Relaxed structures: amorphous Sr0.5Ta0.5O1.5N0.17 on 4H-SiC

The learned potential PET-MAD made the insulator by melting and quenching. DFT then relaxed each cell, the stacks only partly.

A cell of the glass alone (N6O54Sr18Ta18), relaxed in r2SCAN:
96
Lattice="11.6398 -0.2539 -0.1942 -0.2539 11.6175 -0.2593 -0.1942 -0.2593 11.5384" pbc="T T T"
O 7.265 9.408 -0.045
Sr 10.588 4.892 0.099
Ta 8.378 2.393 0.296
O 2.888 7.235 0.279
O 6.741 3.627 0.533
N 0.134 9.188 0.487
O 0.901 3.526 0.732
O 2.677 9.828 0.661
Ta 7.217 7.687 0.777
O 5.877 -0.06 1.002
O 8.508 0.686 0.999
O 5.98 6.194 0.963
N 8.962 6.919 1.058
N 0.836 0.316 1.414
Ta 1.853 8.16 1.474
O 9.133 3.504 1.68
Ta 1.511 2.145 1.796
O 0.365 6.867 1.798
O 3.374 2.215 1.938
Ta 10.416 7.826 1.972
N 9.709 9.675 2.003
Sr 3.739 11.367 2.168
O 6.702 8.33 2.406
Ta 11.297 10.576 2.404
Sr 7.461 5.047 2.618
Sr 7.393 10.737 2.651
O 2.807 7.858 3.022
O 0.7 9.37 3.078
O 1.042 2.443 3.519
O 10.287 7.281 3.719
Sr 9.95 2.708 3.843
O 5.112 10.346 3.876
O 5.215 4.915 4.034
Sr 5.028 7.7 4.105
O 11.22 -0.224 4.316
O 8.724 0.739 4.423
Sr 3.623 3.142 4.5
O 11.363 4.468 4.741
Sr 0.966 7.004 4.738
O 3.569 0.681 4.801
O 7.809 3.815 4.781
O 7.091 6.538 4.85
Ta 6.436 4.822 5.484
O 8.477 9.931 5.474
Ta 4.46 11.088 5.483
Sr 9.007 7.574 5.736
Ta 9.622 -0.072 5.812
O 3.184 7.09 5.92
Sr 1.395 0.812 5.981
O 11.039 1.978 6.073
O 4.789 9.217 6.291
O 2.035 3.528 6.413
O 5.226 3.559 6.375
O 6.065 0.351 6.513
Ta 0.227 3.968 6.533
O 1.24 8.825 6.611
O 10.984 10.671 6.77
O 3.012 10.841 6.924
O 0.51 5.947 7.138
Ta 3.147 8.525 7.086
O 8.803 0.63 7.328
O 6.342 5.729 7.312
O 9.158 5.657 7.297
Sr 7.015 10.124 7.554
Sr 3.812 5.1 7.721
Sr 6.539 2.187 8.058
O 10.962 3.765 8.13
Ta 0.25 9.65 8.089
O 10.913 7.844 8.238
O 7.929 7.962 8.175
O 1.466 1.076 8.441
Ta 10.928 5.696 8.463
Ta 7.772 6.138 8.55
O 3.663 7.491 8.505
Sr 10.613 1.137 8.886
Ta 2.917 0.162 9.039
O 4.346 1.312 8.959
N 1.926 9.772 9.164
O 7.247 4.303 9.437
O 5.378 10.418 9.523
O 11.17 10.383 9.583
O 8.185 10.742 9.639
O 9.42 6.074 9.758
O 0.387 5.751 10.123
N 4.385 4.295 10.185
Sr 9.38 8.72 10.215
O 6.624 6.695 10.284
O 6.858 1.314 10.499
Sr 4.087 8.577 10.54
O 9.518 2.462 10.639
Ta 6.667 11.005 10.732
Ta 6.018 4.803 10.827
O 2.575 0.333 10.949
Sr 2.24 4.81 11.229
Ta 0.898 10.34 11.167
Sr 4.602 1.807 11.37

A cell of the glass alone (N6O54Sr18Ta18), relaxed in r2SCAN:
96
Lattice="11.4721 -0.0036 -0.1192 -0.0036 12.2889 0.012 -0.1192 0.012 11.7172" pbc="T T T"
Ta 4.44 4.69 -0.02
Sr 2.792 10.59 0.024
O 5.711 9.423 0.213
O 10.314 5.114 0.275
Ta 8.936 6.352 0.327
Ta 1.935 6.882 0.691
O 3.506 8.12 0.796
O 0.903 1.607 0.881
O 8.473 2.608 1.164
O 1.586 4.939 1.18
Ta 6.924 3.592 1.336
O 9.688 7.716 1.348
O 7.675 5.321 1.43
O 10.186 10.88 1.369
Ta 2.023 3.039 1.506
Ta 0.096 12.078 1.564
N 4.89 4.814 1.769
Ta 4.88 8.877 1.954
O 1.415 10.994 2.2
O 4.224 10.515 2.309
N 1.351 7.471 2.407
Sr 4.977 0.611 2.496
Sr 11.122 5.408 2.599
N 3.262 2.525 2.819
O 6.635 8.828 2.785
O 6.292 2.748 2.886
Sr 10.878 9.118 2.948
O 10.982 0.73 2.987
O 0.556 3.236 3.018
O 4.002 8.046 3.524
O 7.017 11.875 3.505
Sr 8.538 1.534 3.606
Ta 4.415 4.107 3.632
N 2.92 5.222 4.032
Ta 2.383 7.006 4.015
Ta 7.272 10.126 4.042
Ta 0.544 1.941 4.428
O 9.055 9.992 4.37
Sr 2.681 10.543 4.488
O 5.713 5.146 4.717
O 0.399 6.626 4.673
O 1.725 0.469 4.792
O 4.373 0.137 4.857
O 10.445 2.062 5.228
O 0.569 9.391 5.181
N 4.531 3.039 5.396
O 7.684 2.809 5.616
O 6.362 9.74 5.596
Ta 3.36 1.51 5.671
O 1.722 2.804 5.708
O 2.54 7.508 5.844
Sr 5.367 7.252 6.092
Ta 6.295 3.849 6.225
Ta 0.372 7.741 6.255
O 10.049 7.952 6.478
Sr 10.154 10.429 6.552
Sr 2.606 4.92 6.653
O 3.347 10.486 6.932
O 7.086 5.419 7.025
Sr 5.631 11.621 7.056
Sr 9.347 2.265 7.331
O 8.312 12.189 7.326
O 3.698 1.092 7.409
O 0.565 6.217 7.49
O 0.947 9.006 7.822
O 5.844 3.103 7.898
O 4.133 6.48 8.004
O 0.484 11.679 7.994
Sr 9.524 6.195 8.138
Ta 2.153 10.412 8.28
O 9.396 10.263 8.89
O 9.25 3.915 8.979
Sr 2.007 7.138 9.107
O 5.698 10.039 9.188
Ta 8.501 11.842 9.164
O 6.594 0.191 9.42
Sr 6.989 4.586 9.357
O 9.918 0.762 9.539
O 0.767 2.147 9.55
Ta 0.554 0.371 9.623
O 2.919 9.356 9.621
O 2.386 11.978 9.63
Sr 4.421 1.62 9.749
Sr 5.071 7.77 9.93
N 8.478 7.003 10.343
Ta 6.067 10.949 10.741
Sr 10.274 3.031 10.895
O 5.645 5.723 10.902
O 3.008 5.988 11.047
O 7.951 11.001 10.989
Sr 9.861 9.31 11.095
O 0.703 7.748 11.247
O 0.298 11.662 11.282
O 5.831 3.186 11.445
O 4.765 12.087 11.524
O 3.105 3.098 11.624

A cell of the glass alone (N6O54Sr18Ta18), relaxed in r2SCAN:
96
Lattice="11.7152 0.0086 -0.0111 0.0086 12.1817 -0.4004 -0.0111 -0.4004 12.1259" pbc="T T T"
O 8.314 5.086 -0.162
O 4.721 9.268 -0.151
O 4.031 0.197 0.048
N 5.744 6.572 0.05
Ta 2.459 1.143 0.2
O 11.083 8.57 0.187
O 10.055 3.071 0.322
Sr 0.457 4.517 0.291
O 7.764 8.864 0.309
Sr 3.874 4.955 0.405
O 0.898 0.251 0.615
Ta 7.638 11.677 0.582
O 2.378 2.992 0.667
O 2.025 9.147 1.019
O 9.443 11.586 1.029
O 7.125 1.236 1.057
Sr 7.715 3.429 1.626
Ta 0.506 8.315 1.599
Sr 4.055 10.802 1.645
O 0.644 6.473 1.88
O 6.562 10.893 1.861
O 2.905 1.108 2.325
Sr 10.854 1.387 2.255
O 0.726 3.333 2.737
O 3.662 4.283 2.712
Sr 7.985 9.183 2.754
Ta 2.524 2.844 2.948
O 11.403 9.181 3.076
O 5.986 7.864 3.513
O 6.678 4.155 3.603
O 9.002 2.313 3.741
O 3.929 9.994 3.901
Sr 0.058 5.266 4.121
Sr 4.954 5.651 4.379
O 11.073 0.74 4.662
O 9.421 5.156 4.65
Ta 5.215 9.03 4.717
O 9.217 9.004 4.807
O 2.66 2.705 4.861
O 8.512 11.798 4.863
Ta 7.893 4.121 5.018
Ta 11.266 9.113 5.049
Ta 9.374 1.227 5.291
O 6.673 10.063 5.288
O 2.567 5.402 5.404
O 11.561 7.357 5.484
O 1.168 9.82 5.578
O 4.497 7.832 5.966
O 0.329 3.859 6.125
O 8.115 2.582 6.218
N 6.962 5.251 6.203
Sr 8.941 6.96 6.164
Ta 8.405 10.293 6.324
Ta 2.162 3.854 6.377
Sr 0.604 0.03 6.664
Sr 2.163 7.556 6.683
N 10.463 9.968 6.747
O 10.115 1.025 7.141
N 7.829 8.861 7.473
O 1.881 1.944 7.553
O 3.684 3.773 7.713
Sr 6.27 3.302 7.856
O 1.669 5.221 8.036
Sr 5.912 7.115 8.014
N 8.161 11.472 7.97
Sr 11.048 4.616 8.191
O 10.393 7.076 8.206
Ta 10.673 8.916 8.429
O 3.526 7.15 8.686
O 4.777 1.53 8.914
Ta 9.561 0.734 8.985
Ta 3.041 2.117 9.039
O 0.619 9.054 9.234
Ta 7.739 9.895 9.184
O 10.395 2.536 9.285
Ta 3.188 5.364 9.26
O 10.839 11.855 9.275
O 5.151 5.045 9.47
O 7.878 3.989 9.575
O 6.131 8.937 9.685
N 9.43 9.289 9.855
O 7.257 6.707 10.138
O 2.824 3.57 10.209
O 2.293 0.961 10.374
O 8.432 1.469 10.39
O 10.657 4.727 10.611
Sr 2.692 8.414 10.71
Ta 9.344 3.313 10.777
O 7.3 11.032 10.844
O 2.514 5.983 10.907
Sr 5.975 0.977 10.973
Ta 6.607 4.951 10.956
Sr 9.489 6.887 10.985
Sr 11.037 10.526 11.357
Ta 6.238 7.921 11.505
O 5.856 3.353 11.738

A cell of the glass alone (N6O54Sr18Ta18), relaxed in r2SCAN:
96
Lattice="12.5024 -0.1094 0.482 -0.1094 11.5131 -0.6767 0.482 -0.6767 12.337" pbc="T T T"
O 4.922 11.4 -0.066
Ta 0.122 5.174 0.235
O 11.099 3.888 0.304
Ta 11.694 8.188 0.341
O 3.433 2.24 0.538
O 9.796 8.623 0.539
Sr 5.772 9.152 0.49
N 0.773 8.829 0.822
O 8.728 2.369 0.885
Sr 3.367 4.623 1.18
N 11.41 6.448 1.187
Sr 10.036 -0.089 1.253
O 7.51 7.356 1.283
O 0.767 4.39 1.757
O 3.537 9.349 1.751
Sr 2.892 0.158 1.939
O 8.718 4.885 2.147
Ta 8.65 8.573 2.205
O 2.651 6.803 2.33
Ta 1.903 8.682 2.397
N 7.296 9.892 2.558
O 9.95 10.077 2.66
Ta 8.818 3.088 2.786
O 1.553 10.414 3.175
O 9.07 1.103 3.277
O 4.503 4.937 3.349
Sr 6.901 5.871 3.446
Sr 10.584 5.949 3.483
O 10.399 3.476 3.678
O 5.142 7.631 3.689
Ta 8.312 11.197 3.665
O 8.896 7.612 3.805
O 7.352 3.32 3.885
Sr 0.155 3.548 4.01
Ta 3.703 6.516 3.975
Sr 5.039 10.079 4.018
O 12.471 7.89 4.068
O 3.815 0.577 4.215
Sr 11.664 10.332 4.308
O 0.569 1.231 4.396
O 2.419 8.103 4.495
O 1.906 5.443 4.741
Ta 0.678 6.914 4.997
O 6.864 0.27 5.145
Ta 2.169 0.612 5.179
O 9.27 10.58 5.168
Sr 5.64 2.285 5.5
O 11.771 5.587 5.524
O 7.035 6.608 5.899
O 1.789 10.955 5.912
O 4.063 6.404 5.956
O 2.705 2.141 6.157
Sr 8.531 8.585 6.273
O 0.694 7.591 6.718
O 4.692 10.728 6.679
Sr 2.828 4.46 6.919
Sr 2.909 8.842 6.892
Ta 5.678 6.216 7.053
O 5.368 4.362 7.173
O 6.321 1.573 7.809
O 4.945 7.822 7.911
N 6.976 9.625 8.229
Sr 2.878 0.801 8.402
O 9.863 9.189 8.386
Ta 6.054 -0.103 8.599
O 6.747 6.238 8.792
O 3.035 3.074 8.879
O 1.504 9.532 8.981
Sr 11.928 8.104 9.135
O 2.905 5.803 9.167
Sr 6.378 3.469 9.38
Ta 6.31 8.022 9.414
Ta 8.546 9.964 9.479
O 7.881 0.436 9.844
O 0.971 0.765 9.923
N 4.867 0.287 10.04
Ta 2.932 4.315 10.243
Ta 0.974 10.663 10.398
N 7.83 8.549 10.529
O 10.66 1.658 10.554
O 8.564 3.293 10.751
O 1.122 3.419 10.784
O 5.061 7.97 10.771
Sr 2.71 7.732 10.857
O 4.596 4.072 11.028
O 12.699 6.816 11.041
Ta 8.695 1.523 11.339
Ta 12.247 1.843 11.436
O 2.433 10.428 11.418
O 12.104 9.392 11.483
O 9.393 -0.431 11.57
Ta 5.229 0.684 11.907
O 6.797 1.704 11.948
O 2.289 5.278 11.957
Sr 9.488 5.025 12.331
O 12.467 0.495 12.72

A periodic stack with two interfaces, and hydrogen caps where the channel is cut (C120H24N7O61Si120Sr17Ta17), relaxed in r2SCAN:
366
Lattice="9.2284 5.328 0 -9.2284 5.328 0 0 0 46.5821" pbc="T T T"
Si -4.578 2.69 0.018
Si -1.561 2.667 0.028
Si 4.571 2.713 0.016
Si -6.172 5.329 0.029
Si -3.089 5.338 0.018
Si -0.01 5.3 0.049
Si 3.081 5.342 0.042
Si 1.534 2.674 0.067
C -3.073 1.777 0.632
C -0.012 1.781 0.61
C 3.063 1.778 0.639
C -1.56 4.44 0.646
C -4.626 4.462 0.633
C -3.103 7.123 0.569
C -0.018 7.088 0.598
C 3.089 7.125 0.592
C -1.523 9.761 0.563
C 1.533 9.756 0.625
C 1.54 4.444 0.657
C 4.61 4.459 0.653
Si -0.006 1.774 2.515
Si 3.075 1.775 2.526
Si -4.617 4.444 2.521
Si -1.544 4.439 2.527
Si 1.54 4.44 2.534
Si 4.616 4.444 2.519
Si -3.08 7.11 2.491
Si -0.006 7.104 2.495
Si 3.081 7.108 2.502
Si 6.154 7.101 2.513
Si -1.532 9.763 2.475
Si 1.534 9.762 2.509
C -1.538 0.888 3.142
C 1.538 0.888 3.142
C -6.152 3.552 3.142
C -3.076 3.552 3.142
C 0 3.552 3.142
C 3.076 3.552 3.142
C 6.152 3.552 3.142
C -4.614 6.216 3.142
C -1.538 6.216 3.142
C 1.538 6.216 3.142
C 4.614 6.216 3.142
C 0 8.88 3.142
Si -1.538 0.888 5.036
Si 1.538 0.888 5.036
Si -6.152 3.552 5.036
Si -3.076 3.552 5.036
Si 0 3.552 5.036
Si 3.076 3.552 5.036
Si 6.152 3.552 5.036
Si -4.614 6.216 5.036
Si -1.538 6.216 5.036
Si 1.538 6.216 5.036
Si 4.614 6.216 5.036
Si 0 8.88 5.036
C -3.076 1.776 5.666
C 0 1.776 5.666
C 3.076 1.776 5.666
C -7.69 4.44 5.666
C -4.614 4.44 5.666
C -1.538 4.44 5.666
C 1.538 4.44 5.666
C 4.614 4.44 5.666
C 7.69 4.44 5.666
C -3.076 7.104 5.666
C 0 7.104 5.666
C 3.076 7.104 5.666
Si -3.076 1.776 7.554
Si 0 1.776 7.554
Si 3.076 1.776 7.554
Si -7.69 4.44 7.554
Si -4.614 4.44 7.554
Si -1.538 4.44 7.554
Si 1.538 4.44 7.554
Si 4.614 4.44 7.554
Si 7.69 4.44 7.554
Si -3.076 7.104 7.554
Si 0 7.104 7.554
Si 3.076 7.104 7.554
C 0 0 8.178
C -4.614 2.664 8.178
C -1.538 2.664 8.178
C 1.538 2.664 8.178
C 4.614 2.664 8.178
C -6.152 5.328 8.178
C -3.076 5.328 8.178
C 0 5.328 8.178
C 3.076 5.328 8.178
C 6.152 5.328 8.178
C -1.538 7.992 8.178
C 1.538 7.992 8.178
Si 0 0 10.071
Si -4.614 2.664 10.071
Si -1.538 2.664 10.071
Si 1.538 2.664 10.071
Si 4.614 2.664 10.071
Si -6.152 5.328 10.071
Si -3.076 5.328 10.071
Si 0 5.328 10.071
Si 3.076 5.328 10.071
Si 6.152 5.328 10.071
Si -1.538 7.992 10.071
Si 1.538 7.992 10.071
C -3.076 1.776 10.702
C 0 1.776 10.702
C 3.076 1.776 10.702
C -7.69 4.44 10.702
C -4.614 4.44 10.702
C -1.538 4.44 10.702
C 1.538 4.44 10.702
C 4.614 4.44 10.702
C 7.69 4.44 10.702
C -3.076 7.104 10.702
C 0 7.104 10.702
C 3.076 7.104 10.702
H -3.076 1.776 11.772
H 0 1.776 11.772
H 3.076 1.776 11.772
H -7.69 4.44 11.772
H -4.614 4.44 11.772
H -1.538 4.44 11.772
H 1.538 4.44 11.772
H 4.614 4.44 11.772
H 7.69 4.44 11.772
H -3.076 7.104 11.772
H 0 7.104 11.772
H 3.076 7.104 11.772
H -3.076 1.776 15.632
H 0 1.776 15.632
H 3.076 1.776 15.632
H -7.69 4.44 15.632
H -4.614 4.44 15.632
H -1.538 4.44 15.632
H 1.538 4.44 15.632
H 4.614 4.44 15.632
H 7.69 4.44 15.632
H -3.076 7.104 15.632
H 0 7.104 15.632
H 3.076 7.104 15.632
C -3.076 1.776 16.702
C 0 1.776 16.702
C 3.076 1.776 16.702
C -7.69 4.44 16.702
C -4.614 4.44 16.702
C -1.538 4.44 16.702
C 1.538 4.44 16.702
C 4.614 4.44 16.702
C 7.69 4.44 16.702
C -3.076 7.104 16.702
C 0 7.104 16.702
C 3.076 7.104 16.702
Si 0 0 17.333
Si -4.614 2.664 17.333
Si -1.538 2.664 17.333
Si 1.538 2.664 17.333
Si 4.614 2.664 17.333
Si -6.152 5.328 17.333
Si -3.076 5.328 17.333
Si 0 5.328 17.333
Si 3.076 5.328 17.333
Si 6.152 5.328 17.333
Si -1.538 7.992 17.333
Si 1.538 7.992 17.333
C 0 0 19.227
C -4.614 2.664 19.227
C -1.538 2.664 19.227
C 1.538 2.664 19.227
C 4.614 2.664 19.227
C -6.152 5.328 19.227
C -3.076 5.328 19.227
C 0 5.328 19.227
C 3.076 5.328 19.227
C 6.152 5.328 19.227
C -1.538 7.992 19.227
C 1.538 7.992 19.227
Si -3.076 1.776 19.85
Si 0 1.776 19.85
Si 3.076 1.776 19.85
Si -7.69 4.44 19.85
Si -4.614 4.44 19.85
Si -1.538 4.44 19.85
Si 1.538 4.44 19.85
Si 4.614 4.44 19.85
Si 7.69 4.44 19.85
Si -3.076 7.104 19.85
Si 0 7.104 19.85
Si 3.076 7.104 19.85
C -3.076 1.776 21.738
C 0 1.776 21.738
C 3.076 1.776 21.738
C -7.69 4.44 21.738
C -4.614 4.44 21.738
C -1.538 4.44 21.738
C 1.538 4.44 21.738
C 4.614 4.44 21.738
C 7.69 4.44 21.738
C -3.076 7.104 21.738
C 0 7.104 21.738
C 3.076 7.104 21.738
Si -1.538 0.888 22.369
Si 1.538 0.888 22.369
Si -6.152 3.552 22.369
Si -3.076 3.552 22.369
Si 0 3.552 22.369
Si 3.076 3.552 22.369
Si 6.152 3.552 22.369
Si -4.614 6.216 22.369
Si -1.538 6.216 22.369
Si 1.538 6.216 22.369
Si 4.614 6.216 22.369
Si 0 8.88 22.369
C -1.538 0.888 24.262
C 1.538 0.888 24.262
C -6.152 3.552 24.262
C -3.076 3.552 24.262
C 0 3.552 24.262
C 3.076 3.552 24.262
C 6.152 3.552 24.262
C -4.614 6.216 24.262
C -1.538 6.216 24.262
C 1.538 6.216 24.262
C 4.614 6.216 24.262
C 0 8.88 24.262
Si -3.071 1.775 24.904
Si -0.005 1.774 24.907
Si -4.607 4.439 24.894
Si -1.545 4.443 24.922
Si 1.538 4.432 24.912
Si 4.62 4.444 24.913
Si 7.689 4.441 24.885
Si -6.151 7.101 24.896
Si -3.079 7.104 24.903
Si 0.006 7.095 24.864
Si 3.08 7.1 24.868
Si 1.539 9.765 24.856
C 0.028 7.075 26.746
C 3.088 7.094 26.748
C 1.546 9.745 26.723
C -3.062 1.779 26.796
C -0.014 1.762 26.796
C -4.607 4.428 26.789
C 1.543 4.417 26.834
C -1.558 4.455 26.839
C 4.633 4.457 26.819
C -6.145 7.085 26.777
C -3.077 7.116 26.798
C -1.519 9.755 26.77
Si -6.154 5.302 27.336
Si -1.504 7.972 27.319
Si 1.56 7.976 27.309
Si 4.596 2.674 27.439
Si -0.005 5.306 27.403
Si 3.09 5.329 27.395
Si 4.628 7.976 27.37
Si 0.025 10.631 27.352
Si 1.537 2.604 27.47
Si -1.539 2.672 27.477
Si 6.203 5.346 27.469
Si -3.12 5.362 27.505
O -6.286 5.15 28.984
O -1.296 7.883 28.966
O 1.592 7.946 29.014
O 4.507 7.862 29.03
O 0.197 10.483 29
O 1.528 2.482 29.059
O -1.555 2.724 29.097
O 4.535 2.717 29.055
O -0.029 5.433 29.101
O 6.403 5.373 29.079
O -3.301 5.462 29.119
O 3.076 5.505 29.063
Ta -0.053 7.032 30.238
Ta -7.628 4.524 30.258
Ta 3.344 7.023 30.281
Sr -2.992 8.848 30.376
Sr -1.042 1.069 30.652
Sr 1.821 3.947 30.728
Sr -2.12 4.307 30.738
Sr -5.172 6.442 30.698
O 1.589 6.438 31.12
O 0.108 8.848 31.091
O 3.046 8.777 31.156
O -7.578 5.951 31.354
O -1.333 6.617 31.502
O 4.434 6.236 31.572
O -0.144 3.281 32.01
O 3.914 3.516 32.029
O 6.583 4.61 32.599
O -2.678 3.075 33.024
Ta 4.793 4.818 33.054
O -4.678 5.831 33.239
Sr -0.716 8.307 33.319
Ta -0.938 2.82 33.623
Sr -5.08 3.23 33.553
N -0.512 0.947 33.891
O 1.479 9.264 34.068
O 4.073 6.085 34.239
O 4.959 3.382 34.522
Ta -5.044 6.97 34.63
Ta -8.293 5.514 34.832
O 2.315 1.535 35.029
N -0.334 3.867 35.14
O -0.937 7.036 35.423
O -4.337 3.366 36.049
N -4.208 6.419 36.205
Ta -0.453 5.422 36.263
Sr -2.641 8.547 36.517
Sr 3.636 6.613 36.576
N 0.219 10.443 36.584
Ta -3.753 4.758 37.129
O 5.571 5.316 37.136
O 1.145 5.522 37.245
Sr 0.019 2.299 37.414
N -1.841 4.859 37.486
O 2.377 8.479 37.824
Ta 1.123 9.772 38.177
O -1.878 1.738 38.651
O -4.383 4.719 38.868
Ta 6.21 5.637 38.88
O -7.473 6.028 38.893
O -2.415 9.078 38.874
O 0.1 8.802 39.423
O 4.385 6.128 39.458
Sr 1.647 6.7 39.469
Sr -2.297 4.579 40.214
O -0.618 6.372 40.269
Ta -1.652 7.932 40.338
Sr -5.681 6.01 40.649
O -3.239 6.965 40.64
O 6.444 5.557 40.85
Ta 4.63 6.106 41.486
O 2.882 6.868 41.566
O -1.387 8.472 42.07
O -7.422 4.918 42.343
N 4.416 4.467 42.416
O -4.277 4.754 42.511
N -1.517 4.275 42.646
O 5.518 7.434 42.559
O 3.012 2.006 42.835
O 0.155 1.828 42.868
O 1.454 4.378 42.852
Sr 7.534 5.373 43.195
Sr -3.4 7.215 43.301
Sr 0.082 6.885 43.372
Sr 3.068 8.458 43.355
Ta -3.161 3.773 43.627
Ta -0.098 3.568 43.669
Ta 3.172 3.862 43.681
Ta -7.553 6.153 43.677
O -1.58 7.871 44.847
O -1.559 2.778 44.917
O -3.083 5.249 44.933
O 6.109 5.345 44.944
O -9.009 5.439 44.9
O -6.272 5.378 44.947
O 1.484 7.928 44.935
O 1.533 2.681 44.965
O 4.369 2.846 44.956
O -4.399 2.886 44.971
O -0.022 5.075 44.995
O 3.029 5.261 44.976
Si 6.146 5.328 46.522
Si -1.548 7.982 46.466
Si 1.517 7.977 46.546
Si -9.207 5.325 46.552
